Relaxed structures from a DFT study of Fe on Ir's site at the 1/2⟨110⟩ edge dislocation in Ir (Fm-3m)

They can include metastable forms and reference structures, such as a clean host or a free molecule. Learned potentials proposed many of the starting structures, and made any amorphous part.

The defect in the dipole's cell (FeIr743, net moment 2.4 μB), relaxed in PBEsol with the first 502 atoms held:
744
Lattice="42.242 0 0 0.0701 26.5451 2.3458 0 0 9.383" pbc="T T T"
Ir 19.674 1.133 0.743
Ir 2.668 1.22 0.73
Ir 16.853 1.278 0.72
Ir 5.489 1.352 0.706
Ir 8.315 1.439 0.677
Ir 11.181 1.449 0.669
Ir 14.026 1.4 0.69
Ir 28.224 7.383 0.734
Ir 30.926 7.353 0.733
Ir 33.63 7.372 0.733
Ir 36.332 7.435 0.734
Ir 25.526 7.457 0.736
Ir 39.026 7.532 0.736
Ir 22.84 7.565 0.741
Ir 41.702 7.654 0.747
Ir 25.286 0.861 0.784
Ir 22.484 0.992 0.763
Ir 42.103 1.085 0.75
Ir 20.177 7.7 0.76
Ir 2.107 7.796 0.775
Ir 17.555 7.863 0.803
Ir 4.707 7.96 0.83
Ir 7.276 8.044 0.896
Ir 9.841 8.022 0.949
Ir 12.414 8.031 0.931
Ir 14.977 8.009 0.867
Ir 6.8 3.602 1.431
Ir 9.733 3.622 1.377
Ir 12.665 3.618 1.392
Ir 26.747 3.003 1.547
Ir 23.969 3.109 1.533
Ir 37.836 3.08 1.538
Ir 21.181 3.238 1.515
Ir 40.616 3.198 1.523
Ir 1.162 3.329 1.503
Ir 18.383 3.382 1.49
Ir 3.962 3.468 1.474
Ir 15.565 3.534 1.456
Ir 26.924 9.634 1.507
Ir 24.257 9.728 1.515
Ir 40.283 9.813 1.522
Ir 0.686 9.95 1.541
Ir 21.604 9.854 1.529
Ir 21.813 16.566 1.547
Ir 29.52 2.937 1.554
Ir 32.292 2.931 1.555
Ir 35.063 2.984 1.55
Ir 18.97 10.005 1.554
Ir 3.313 10.1 1.57
Ir 5.931 10.223 1.606
Ir 13.737 10.248 1.623
Ir 16.351 10.158 1.589
Ir 8.541 10.271 1.633
Ir 11.137 10.272 1.638
Ir 19.172 16.71 1.567
Ir 3.149 16.787 1.577
Ir 16.514 16.827 1.579
Ir 5.818 16.881 1.584
Ir 8.494 16.936 1.588
Ir 11.169 16.945 1.59
Ir 13.844 16.908 1.586
Ir 8.284 5.759 2.011
Ir 11.192 5.761 1.983
Ir 14.15 5.728 2.069
Ir 17.116 5.632 2.23
Ir 5.264 5.703 2.182
Ir 30.916 5.138 2.314
Ir 25.435 5.249 2.306
Ir 28.178 5.171 2.312
Ir 33.652 5.159 2.313
Ir 36.393 5.227 2.308
Ir 39.138 5.327 2.3
Ir 22.684 5.359 2.296
Ir 41.892 5.447 2.288
Ir 19.923 5.49 2.277
Ir 2.424 5.579 2.26
Ir 22.99 12.017 2.301
Ir 20.355 12.164 2.323
Ir 1.937 12.261 2.339
Ir 20.597 18.867 2.339
Ir 21.048 25.434 2.341
Ir 1.424 25.523 2.329
Ir 4.221 25.648 2.309
Ir 18.241 25.573 2.321
Ir 7.017 25.749 2.291
Ir 15.44 25.696 2.301
Ir 9.823 25.798 2.282
Ir 12.638 25.779 2.285
Ir 17.726 12.317 2.352
Ir 4.569 12.395 2.368
Ir 15.094 12.433 2.383
Ir 7.204 12.476 2.398
Ir 9.835 12.503 2.415
Ir 12.462 12.49 2.409
Ir 17.926 18.993 2.353
Ir 4.428 19.056 2.357
Ir 7.128 19.131 2.358
Ir 15.235 19.091 2.356
Ir 9.832 19.166 2.358
Ir 12.534 19.152 2.358
Ir 23.864 25.29 2.364
Ir 6.901 1.404 3.036
Ir 12.611 1.437 3.022
Ir 9.741 1.451 3.015
Ir 26.686 0.806 3.139
Ir 23.885 0.924 3.119
Ir 40.702 1.019 3.105
Ir 21.08 1.062 3.099
Ir 1.263 1.153 3.086
Ir 18.266 1.205 3.077
Ir 4.078 1.289 3.065
Ir 15.44 1.345 3.052
Ir 26.874 7.415 3.08
Ir 29.575 7.362 3.079
Ir 32.278 7.357 3.079
Ir 34.981 7.399 3.079
Ir 24.181 7.507 3.083
Ir 37.68 7.48 3.08
Ir 21.505 7.63 3.094
Ir 40.367 7.59 3.086
Ir 0.788 7.722 3.104
Ir 18.86 7.777 3.123
Ir 3.413 7.877 3.145
Ir 21.742 14.33 3.109
Ir 19.109 14.479 3.132
Ir 3.196 14.561 3.144
Ir 16.465 14.604 3.149
Ir 19.435 21.139 3.143
Ir 2.979 21.211 3.135
Ir 5.723 21.307 3.128
Ir 13.938 21.339 3.125
Ir 16.682 21.254 3.132
Ir 8.463 21.368 3.123
Ir 11.2 21.38 3.123
Ir 16.264 7.949 3.179
Ir 5.994 8.019 3.209
Ir 13.695 8.034 3.247
Ir 5.849 14.661 3.157
Ir 8.505 14.715 3.168
Ir 11.159 14.723 3.171
Ir 13.813 14.687 3.163
Ir 22.2 21.005 3.166
Ir 8.557 8.041 3.273
Ir 11.129 8.018 3.297
Ir 8.262 3.624 3.741
Ir 11.193 3.619 3.722
Ir 19.783 3.308 3.849
Ir 2.56 3.398 3.836
Ir 5.374 3.54 3.803
Ir 16.979 3.456 3.82
Ir 14.134 3.597 3.773
Ir 30.906 2.926 3.9
Ir 28.134 2.964 3.897
Ir 33.677 2.951 3.899
Ir 36.449 3.028 3.89
Ir 25.36 3.052 3.886
Ir 39.225 3.137 3.877
Ir 22.576 3.172 3.871
Ir 42.009 3.262 3.859
Ir 25.59 9.676 3.856
Ir 22.928 9.787 3.867
Ir 20.285 9.927 3.886
Ir 41.608 9.879 3.876
Ir 2.001 10.024 3.9
Ir 17.659 10.085 3.916
Ir 4.623 10.17 3.934
Ir 20.495 16.641 3.904
Ir 4.482 16.838 3.927
Ir 17.845 16.773 3.92
Ir 7.156 16.914 3.933
Ir 9.832 16.946 3.935
Ir 12.507 16.933 3.934
Ir 15.18 16.873 3.929
Ir 1.507 23.342 3.911
Ir 20.944 23.258 3.926
Ir 18.154 23.39 3.906
Ir 4.286 23.459 3.897
Ir 7.058 23.548 3.886
Ir 15.374 23.501 3.892
Ir 9.83 23.593 3.882
Ir 12.601 23.575 3.884
Ir 15.043 10.213 3.953
Ir 7.238 10.257 3.968
Ir 9.84 10.274 3.984
Ir 12.435 10.265 3.979
Ir 9.744 5.763 4.33
Ir 6.777 5.737 4.43
Ir 12.648 5.752 4.35
Ir 15.676 5.691 4.517
Ir 24.061 5.301 4.647
Ir 37.765 5.274 4.65
Ir 21.305 5.423 4.634
Ir 40.514 5.385 4.641
Ir 1.031 5.513 4.623
Ir 3.833 5.646 4.58
Ir 18.526 5.561 4.604
Ir 24.311 11.953 4.638
Ir 5.619 25.703 4.646
Ir 14.04 25.745 4.637
Ir 8.418 25.781 4.63
Ir 11.232 25.798 4.628
Ir 29.547 5.148 4.66
Ir 32.284 5.142 4.66
Ir 26.807 5.205 4.655
Ir 35.022 5.188 4.657
Ir 21.671 12.089 4.657
Ir 0.62 12.187 4.672
Ir 19.04 12.241 4.683
Ir 3.253 12.332 4.699
Ir 5.886 12.443 4.729
Ir 16.41 12.382 4.713
Ir 13.778 12.468 4.744
Ir 21.922 18.794 4.672
Ir 19.265 18.933 4.693
Ir 3.081 19.006 4.701
Ir 16.582 19.046 4.701
Ir 5.777 19.098 4.703
Ir 13.885 19.127 4.703
Ir 8.48 19.154 4.704
Ir 11.183 19.165 4.704
Ir 22.454 25.363 4.698
Ir 19.644 25.504 4.677
Ir 42.266 25.457 4.684
Ir 2.823 25.587 4.665
Ir 16.84 25.638 4.656
Ir 8.52 12.495 4.755
Ir 11.148 12.501 4.761
Ir 19.675 1.132 5.434
Ir 42.103 1.085 5.442
Ir 2.668 1.22 5.422
Ir 16.853 1.279 5.411
Ir 5.489 1.353 5.398
Ir 8.315 1.439 5.369
Ir 11.181 1.449 5.36
Ir 14.027 1.4 5.381
Ir 28.224 7.383 5.425
Ir 30.926 7.353 5.424
Ir 33.63 7.372 5.425
Ir 36.332 7.435 5.425
Ir 25.526 7.457 5.427
Ir 39.026 7.532 5.428
Ir 22.84 7.565 5.433
Ir 41.702 7.653 5.439
Ir 23.057 14.252 5.441
Ir 25.286 0.861 5.475
Ir 22.484 0.992 5.455
Ir 20.177 7.7 5.451
Ir 2.107 7.796 5.467
Ir 17.555 7.863 5.494
Ir 4.706 7.96 5.521
Ir 20.427 14.406 5.467
Ir 1.874 14.498 5.481
Ir 17.789 14.546 5.487
Ir 4.521 14.617 5.497
Ir 7.177 14.694 5.509
Ir 9.832 14.725 5.517
Ir 12.485 14.711 5.514
Ir 15.139 14.652 5.502
Ir 20.814 21.075 5.497
Ir 18.057 21.2 5.483
Ir 4.352 21.263 5.477
Ir 7.094 21.343 5.471
Ir 15.309 21.3 5.474
Ir 9.832 21.38 5.468
Ir 12.568 21.366 5.469
Ir 7.276 8.044 5.588
Ir 9.841 8.022 5.641
Ir 12.414 8.031 5.622
Ir 14.977 8.009 5.559
Ir 15.564 3.534 6.148
Ir 6.8 3.602 6.122
Ir 9.733 3.622 6.068
Ir 12.665 3.618 6.084
Ir 29.52 2.937 6.245
Ir 32.292 2.931 6.246
Ir 26.747 3.003 6.238
Ir 35.063 2.984 6.241
Ir 23.969 3.109 6.225
Ir 37.836 3.08 6.229
Ir 21.181 3.238 6.207
Ir 40.616 3.198 6.214
Ir 1.162 3.329 6.194
Ir 18.384 3.381 6.181
Ir 3.962 3.468 6.166
Ir 26.924 9.634 6.198
Ir 24.257 9.728 6.206
Ir 40.283 9.813 6.213
Ir 0.686 9.95 6.232
Ir 21.604 9.854 6.221
Ir 18.97 10.005 6.245
Ir 21.813 16.566 6.238
Ir 2.897 23.403 6.249
Ir 16.763 23.449 6.244
Ir 5.673 23.508 6.236
Ir 13.988 23.544 6.232
Ir 8.444 23.577 6.229
Ir 11.215 23.592 6.228
Ir 3.313 10.1 6.262
Ir 5.931 10.223 6.298
Ir 13.737 10.248 6.314
Ir 16.351 10.158 6.28
Ir 8.541 10.271 6.324
Ir 11.137 10.272 6.33
Ir 19.172 16.71 6.259
Ir 3.149 16.787 6.269
Ir 16.514 16.827 6.271
Ir 5.818 16.881 6.276
Ir 8.494 16.936 6.28
Ir 11.169 16.945 6.281
Ir 13.844 16.908 6.277
Ir 22.343 23.187 6.283
Ir 19.548 23.326 6.261
Ir 8.284 5.759 6.702
Ir 11.192 5.761 6.675
Ir 14.15 5.728 6.76
Ir 17.116 5.632 6.922
Ir 5.264 5.703 6.873
Ir 30.916 5.138 7.006
Ir 25.435 5.249 6.998
Ir 28.178 5.17 7.004
Ir 33.652 5.159 7.005
Ir 36.393 5.227 7
Ir 39.138 5.327 6.992
Ir 22.684 5.359 6.987
Ir 41.892 5.447 6.98
Ir 19.923 5.49 6.968
Ir 2.424 5.579 6.952
Ir 22.99 12.017 6.993
Ir 20.355 12.164 7.015
Ir 1.936 12.261 7.031
Ir 17.726 12.317 7.043
Ir 20.597 18.867 7.031
Ir 17.926 18.993 7.044
Ir 4.428 19.056 7.048
Ir 7.128 19.131 7.049
Ir 15.235 19.091 7.048
Ir 9.832 19.166 7.05
Ir 12.534 19.152 7.049
Ir 21.048 25.434 7.033
Ir 1.424 25.523 7.02
Ir 4.221 25.648 7.001
Ir 18.241 25.573 7.013
Ir 7.017 25.749 6.983
Ir 15.441 25.696 6.992
Ir 9.823 25.798 6.973
Ir 12.638 25.779 6.977
Ir 4.569 12.395 7.059
Ir 15.094 12.433 7.075
Ir 7.204 12.476 7.089
Ir 9.835 12.503 7.106
Ir 12.462 12.49 7.101
Ir 23.864 25.29 7.055
Ir 15.44 1.345 7.743
Ir 6.901 1.405 7.728
Ir 12.611 1.437 7.714
Ir 9.741 1.451 7.706
Ir 26.686 0.806 7.831
Ir 23.885 0.924 7.811
Ir 40.702 1.019 7.797
Ir 21.08 1.062 7.791
Ir 1.264 1.153 7.778
Ir 18.266 1.205 7.769
Ir 4.078 1.289 7.756
Ir 26.874 7.415 7.772
Ir 29.575 7.362 7.77
Ir 32.278 7.357 7.77
Ir 34.981 7.399 7.771
Ir 24.181 7.507 7.775
Ir 37.68 7.48 7.772
Ir 21.505 7.63 7.786
Ir 40.367 7.59 7.777
Ir 0.788 7.722 7.796
Ir 18.86 7.777 7.815
Ir 3.413 7.877 7.837
Ir 21.742 14.33 7.801
Ir 19.109 14.479 7.824
Ir 3.196 14.561 7.835
Ir 16.465 14.604 7.841
Ir 5.849 14.661 7.849
Ir 19.435 21.139 7.835
Ir 2.979 21.211 7.827
Ir 5.723 21.307 7.819
Ir 13.938 21.339 7.817
Ir 16.682 21.254 7.824
Ir 8.463 21.368 7.815
Ir 11.2 21.38 7.814
Ir 16.264 7.949 7.87
Ir 5.994 8.019 7.9
Ir 13.695 8.034 7.938
Ir 8.505 14.715 7.86
Ir 11.159 14.723 7.863
Ir 13.813 14.687 7.855
Ir 22.2 21.005 7.857
Ir 8.558 8.041 7.964
Ir 11.129 8.018 7.988
Ir 8.262 3.625 8.433
Ir 11.194 3.619 8.413
Ir 19.783 3.308 8.541
Ir 2.56 3.398 8.527
Ir 5.374 3.54 8.494
Ir 16.979 3.456 8.511
Ir 14.134 3.597 8.465
Ir 25.59 9.676 8.547
Ir 30.906 2.926 8.592
Ir 28.134 2.964 8.589
Ir 33.677 2.951 8.591
Ir 36.449 3.028 8.582
Ir 25.359 3.052 8.578
Ir 39.225 3.137 8.568
Ir 22.576 3.172 8.562
Ir 42.009 3.262 8.551
Ir 22.928 9.787 8.558
Ir 20.285 9.927 8.577
Ir 41.608 9.879 8.567
Ir 2.001 10.024 8.591
Ir 17.659 10.085 8.608
Ir 4.623 10.17 8.625
Ir 15.043 10.213 8.644
Ir 20.495 16.641 8.596
Ir 4.482 16.838 8.619
Ir 17.845 16.773 8.612
Ir 7.156 16.914 8.624
Ir 9.832 16.946 8.627
Ir 12.507 16.933 8.625
Ir 15.18 16.873 8.62
Ir 1.507 23.342 8.603
Ir 20.944 23.258 8.617
Ir 18.154 23.39 8.598
Ir 4.286 23.459 8.588
Ir 7.058 23.548 8.577
Ir 15.374 23.501 8.583
Ir 9.83 23.593 8.574
Ir 12.601 23.575 8.575
Ir 7.238 10.257 8.659
Ir 9.84 10.274 8.675
Ir 12.435 10.265 8.671
Ir 9.744 5.764 9.022
Ir 12.648 5.752 9.041
Ir 6.776 5.737 9.122
Ir 15.676 5.691 9.209
Ir 26.807 5.205 9.347
Ir 35.022 5.188 9.348
Ir 24.061 5.301 9.339
Ir 37.765 5.274 9.342
Ir 21.305 5.423 9.326
Ir 40.515 5.385 9.332
Ir 1.031 5.513 9.315
Ir 3.833 5.646 9.271
Ir 18.526 5.561 9.295
Ir 24.311 11.953 9.33
Ir 21.671 12.089 9.349
Ir 16.84 25.638 9.348
Ir 5.619 25.703 9.337
Ir 14.04 25.745 9.329
Ir 8.418 25.781 9.322
Ir 11.232 25.798 9.319
Ir 29.547 5.148 9.351
Ir 32.284 5.142 9.352
Ir 0.62 12.187 9.363
Ir 19.04 12.241 9.374
Ir 3.253 12.332 9.39
Ir 5.886 12.443 9.421
Ir 16.41 12.382 9.404
Ir 8.52 12.495 9.446
Ir 13.777 12.468 9.436
Ir 21.922 18.794 9.363
Ir 19.265 18.933 9.385
Ir 3.081 19.006 9.393
Ir 16.582 19.046 9.392
Ir 5.777 19.098 9.395
Ir 13.885 19.127 9.395
Ir 8.48 19.154 9.395
Ir 11.183 19.165 9.395
Ir 22.454 25.363 9.389
Ir 19.644 25.504 9.369
Ir 42.266 25.457 9.375
Ir 2.823 25.587 9.356
Ir 11.148 12.501 9.452
Ir 23.057 14.252 10.132
Ir 20.427 14.406 10.159
Ir 1.874 14.498 10.172
Ir 17.789 14.546 10.179
Ir 4.521 14.617 10.188
Ir 7.177 14.694 10.201
Ir 9.832 14.725 10.209
Ir 12.485 14.711 10.206
Ir 15.139 14.652 10.194
Ir 20.814 21.075 10.189
Ir 18.057 21.2 10.175
Ir 4.352 21.263 10.168
Ir 7.094 21.343 10.162
Ir 15.309 21.3 10.166
Ir 9.832 21.38 10.16
Ir 12.568 21.366 10.161
Ir 2.897 23.403 10.941
Ir 16.763 23.449 10.936
Ir 5.673 23.508 10.928
Ir 13.988 23.544 10.924
Ir 8.444 23.577 10.92
Ir 11.215 23.592 10.92
Ir 22.343 23.187 10.975
Ir 19.548 23.326 10.952
Ir 30.897 0.718 0.809
Ir 33.709 0.748 0.805
Ir 28.087 0.76 0.802
Ir 36.504 0.832 0.788
Ir 39.301 0.953 0.769
Ir 29.598 9.582 1.502
Ir 32.273 9.576 1.501
Ir 34.949 9.615 1.505
Ir 37.622 9.698 1.511
Ir 27.059 16.296 1.476
Ir 29.669 16.26 1.452
Ir 32.27 16.268 1.456
Ir 34.848 16.269 1.482
Ir 24.441 16.411 1.513
Ir 37.463 16.38 1.513
Ir 40.091 16.524 1.545
Ir 0.489 16.665 1.566
Ir 31.012 18.508 2.129
Ir 25.839 18.548 2.244
Ir 28.412 18.488 2.17
Fe 33.529 18.471 2.162
Ir 28.29 11.825 2.272
Ir 30.943 11.795 2.265
Ir 33.597 11.813 2.27
Ir 25.636 11.9 2.285
Ir 36.253 11.871 2.283
Ir 38.904 11.979 2.297
Ir 41.545 12.115 2.316
Ir 36.032 18.515 2.251
Ir 23.241 18.715 2.305
Ir 38.656 18.676 2.308
Ir 41.298 18.823 2.34
Ir 40.862 25.389 2.347
Ir 1.733 18.95 2.354
Ir 29.523 25.074 2.416
Ir 32.4 25.071 2.419
Ir 35.225 25.127 2.394
Ir 26.692 25.153 2.388
Ir 38.049 25.251 2.368
Ir 29.64 14.03 3.023
Ir 32.265 14.022 3.024
Ir 27.007 14.076 3.047
Ir 34.893 14.054 3.046
Ir 35.108 0.783 3.143
Ir 37.901 0.889 3.123
Ir 37.528 14.146 3.075
Ir 24.373 14.181 3.079
Ir 40.16 14.286 3.104
Ir 0.553 14.43 3.126
Ir 0.224 21.093 3.146
Ir 29.493 0.73 3.152
Ir 32.305 0.724 3.155
Ir 36.883 20.825 3.23
Ir 25.018 20.865 3.219
Ir 39.696 20.963 3.171
Ir 33.868 20.706 3.381
Ir 28.015 20.78 3.388
Ir 30.954 20.757 3.452
Ir 28.261 9.602 3.85
Ir 30.935 9.573 3.846
Ir 33.611 9.589 3.848
Ir 25.749 16.343 3.84
Ir 28.365 16.269 3.805
Ir 30.968 16.257 3.793
Ir 33.555 16.265 3.797
Ir 36.16 16.312 3.836
Ir 36.286 9.651 3.854
Ir 38.955 9.752 3.861
Ir 38.778 16.449 3.874
Ir 23.129 16.489 3.876
Ir 41.41 16.596 3.902
Ir 1.817 16.729 3.918
Ir 40.961 23.213 3.93
Ir 29.481 22.897 4.05
Ir 32.436 22.888 4.048
Ir 35.323 22.922 3.995
Ir 26.571 22.961 3.986
Ir 23.744 23.113 3.952
Ir 38.16 23.072 3.957
Ir 32.272 18.511 4.443
Ir 29.687 18.496 4.49
Ir 29.616 11.805 4.612
Ir 32.269 11.796 4.611
Ir 34.925 11.832 4.622
Ir 26.962 11.856 4.623
Ir 37.58 11.92 4.635
Ir 27.118 18.498 4.554
Ir 34.815 18.457 4.566
Ir 24.54 18.626 4.622
Ir 37.375 18.586 4.627
Ir 40.225 12.046 4.652
Ir 39.986 18.751 4.674
Ir 0.399 18.889 4.695
Ir 25.278 25.217 4.72
Ir 36.636 25.181 4.723
Ir 39.458 25.321 4.703
Ir 28.105 25.104 4.752
Ir 30.961 25.062 4.765
Ir 33.816 25.088 4.756
Ir 28.323 14.045 5.379
Ir 30.951 14.02 5.365
Ir 33.578 14.022 5.381
Ir 25.689 14.12 5.409
Ir 36.211 14.09 5.406
Ir 38.845 14.212 5.437
Ir 30.897 0.72 5.501
Ir 33.708 0.747 5.497
Ir 28.087 0.761 5.492
Ir 36.505 0.833 5.48
Ir 39.3 0.953 5.46
Ir 41.478 14.359 5.461
Ir 23.603 20.934 5.53
Ir 38.296 20.894 5.537
Ir 41.089 21.03 5.501
Ir 1.603 21.155 5.486
Ir 26.487 20.814 5.64
Ir 35.373 20.784 5.664
Ir 32.413 20.749 5.787
Ir 29.497 20.764 5.781
Ir 32.254 16.248 6.143
Ir 29.662 16.255 6.142
Ir 29.598 9.582 6.193
Ir 32.273 9.575 6.193
Ir 34.949 9.614 6.197
Ir 37.622 9.698 6.202
Ir 27.055 16.294 6.167
Ir 34.855 16.267 6.169
Ir 24.438 16.409 6.204
Ir 37.47 16.372 6.204
Ir 40.093 16.523 6.237
Ir 0.491 16.665 6.257
Ir 25.151 23.037 6.313
Ir 36.751 22.998 6.317
Ir 39.563 23.144 6.288
Ir 0.115 23.28 6.266
Ir 28.01 22.91 6.367
Ir 30.961 22.895 6.4
Ir 33.885 22.896 6.377
Ir 30.967 18.505 6.812
Ir 25.828 18.547 6.936
Ir 28.396 18.487 6.862
Ir 33.531 18.465 6.867
Ir 36.088 18.514 6.943
Ir 28.289 11.825 6.963
Ir 30.942 11.795 6.955
Ir 33.597 11.812 6.96
Ir 25.636 11.899 6.976
Ir 36.253 11.871 6.974
Ir 38.904 11.98 6.989
Ir 41.544 12.116 7.007
Ir 23.237 18.714 6.996
Ir 38.674 18.672 7
Ir 41.309 18.823 7.032
Ir 1.737 18.95 7.045
Ir 40.863 25.39 7.038
Ir 29.527 25.073 7.107
Ir 32.394 25.069 7.111
Ir 35.228 25.128 7.087
Ir 26.69 25.154 7.08
Ir 38.048 25.25 7.059
Ir 29.637 14.028 7.715
Ir 32.262 14.018 7.717
Ir 27.006 14.075 7.739
Ir 34.895 14.051 7.739
Ir 29.49 0.732 7.844
Ir 32.305 0.726 7.846
Ir 35.108 0.784 7.834
Ir 37.902 0.89 7.816
Ir 37.528 14.146 7.768
Ir 24.372 14.181 7.771
Ir 40.16 14.287 7.796
Ir 0.553 14.431 7.818
Ir 0.225 21.095 7.838
Ir 36.878 20.831 7.924
Ir 25.014 20.865 7.908
Ir 39.699 20.964 7.863
Ir 28.031 20.781 8.092
Ir 30.953 20.755 8.137
Ir 33.861 20.756 8.102
Ir 28.262 9.605 8.542
Ir 30.935 9.573 8.538
Ir 33.611 9.591 8.539
Ir 36.287 9.652 8.545
Ir 30.958 16.249 8.491
Ir 25.748 16.343 8.531
Ir 28.361 16.268 8.499
Ir 33.553 16.251 8.501
Ir 36.161 16.312 8.536
Ir 38.954 9.754 8.553
Ir 38.777 16.449 8.57
Ir 23.128 16.488 8.569
Ir 41.41 16.596 8.594
Ir 1.817 16.729 8.61
Ir 23.743 23.113 8.643
Ir 38.16 23.073 8.649
Ir 40.962 23.214 8.622
Ir 29.496 22.902 8.744
Ir 32.411 22.895 8.747
Ir 35.332 22.927 8.688
Ir 26.569 22.959 8.677
Ir 27.115 18.499 9.245
Ir 29.682 18.5 9.178
Ir 32.253 18.489 9.179
Ir 29.618 11.809 9.305
Ir 32.27 11.796 9.303
Ir 34.925 11.832 9.314
Ir 26.963 11.857 9.315
Ir 37.578 11.926 9.328
Ir 40.225 12.047 9.343
Ir 34.789 18.463 9.278
Ir 24.54 18.627 9.314
Ir 37.364 18.592 9.319
Ir 39.982 18.751 9.364
Ir 0.397 18.889 9.386
Ir 28.105 25.103 9.441
Ir 33.816 25.086 9.447
Ir 25.278 25.217 9.412
Ir 36.637 25.184 9.417
Ir 39.458 25.321 9.395
Ir 30.961 25.071 9.461
Ir 28.323 14.047 10.071
Ir 30.95 14.019 10.059
Ir 33.577 14.032 10.071
Ir 25.689 14.121 10.101
Ir 36.212 14.086 10.097
Ir 38.844 14.216 10.129
Ir 41.477 14.359 10.153
Ir 23.603 20.935 10.223
Ir 38.294 20.895 10.228
Ir 41.088 21.03 10.193
Ir 1.602 21.155 10.178
Ir 26.475 20.814 10.326
Ir 35.371 20.78 10.36
Ir 32.393 20.736 10.488
Ir 29.521 20.764 10.479
Ir 25.15 23.038 11.005
Ir 36.748 22.998 11.013
Ir 39.562 23.144 10.98
Ir 0.114 23.28 10.958
Ir 28.012 22.906 11.052
Ir 30.962 22.903 11.103
Ir 33.878 22.885 11.068
